Relaxed structures from a DFT study of the 180° domain wall on (010) in polar orthorhombic (Pca21) Hf0.5Zr0.5O2

They can include metastable forms and reference structures, such as a clean host or a free molecule. Learned potentials proposed many of the starting structures, and made any amorphous part.

The unit cell (Hf0.5Zr0.5O2), relaxed in r2SCAN+rVV10:
{"group": "Pc", "cell": {"a": 5.169, "b": 4.888, "c": 5.093, "beta": 90.0}, "sites": [["Hf", "2a", 0, 0.271, 0.4653], ["O", "2a", 0.2483, 0.4524, 0.74], ["O", "2a", 0.3689, 0.0811, 0.3766], ["O", "2a", 0.7515, 0.4532, 0.758], ["O", "2a", 0.8713, 0.0761, 0.1284], ["Zr", "2a", 0.4999, 0.2694, 0.0316]]}

The unit cell (Hf0.5Zr0.5O2), relaxed in LDA:
{"group": "Pc", "cell": {"a": 5.126, "b": 4.847, "c": 5.042, "beta": 90.0}, "sites": [["Hf", "2a", 0.0001, 0.2714, 0.4649], ["O", "2a", 0.2505, 0.452, 0.74], ["O", "2a", 0.3668, 0.0808, 0.3762], ["O", "2a", 0.7533, 0.4528, 0.7581], ["O", "2a", 0.8691, 0.0759, 0.1285], ["Zr", "2a", 0.5002, 0.2698, 0.0323]]}

The unit cell (Hf0.5Zr0.5O2), relaxed in HSE06:
{"group": "Pc", "cell": {"a": 5.172, "b": 4.894, "c": 5.099, "beta": 90.0}, "sites": [["Hf", "2a", 0.002, 0.27, 0.466], ["O", "2a", 0.2511, 0.4556, 0.7381], ["O", "2a", 0.3653, 0.0762, 0.3723], ["O", "2a", 0.7529, 0.4554, 0.7604], ["O", "2a", 0.8667, 0.0735, 0.1314], ["Zr", "2a", 0.502, 0.2687, 0.0317]]}

The unit cell (Hf0.5Zr0.5O2), relaxed in r2SCAN:
{"group": "Pc", "cell": {"a": 5.181, "b": 4.899, "c": 5.108, "beta": 90.0}, "sites": [["Hf", "2a", 0.0007, 0.2706, 0.4655], ["O", "2a", 0.2493, 0.4537, 0.7386], ["O", "2a", 0.3672, 0.0791, 0.3749], ["O", "2a", 0.7525, 0.4543, 0.7593], ["O", "2a", 0.8696, 0.0742, 0.1303], ["Zr", "2a", 0.5007, 0.269, 0.0314]]}

The unit cell (Hf0.5Zr0.5O2), relaxed in PBEsol:
{"group": "Pc", "cell": {"a": 5.165, "b": 4.883, "c": 5.085, "beta": 90.0}, "sites": [["Hf", "2a", 0.0002, 0.271, 0.4651], ["O", "2a", 0.2503, 0.4528, 0.7394], ["O", "2a", 0.3673, 0.0797, 0.3754], ["O", "2a", 0.7528, 0.4533, 0.7589], ["O", "2a", 0.8692, 0.0756, 0.129], ["Zr", "2a", 0.5002, 0.2695, 0.0322]]}
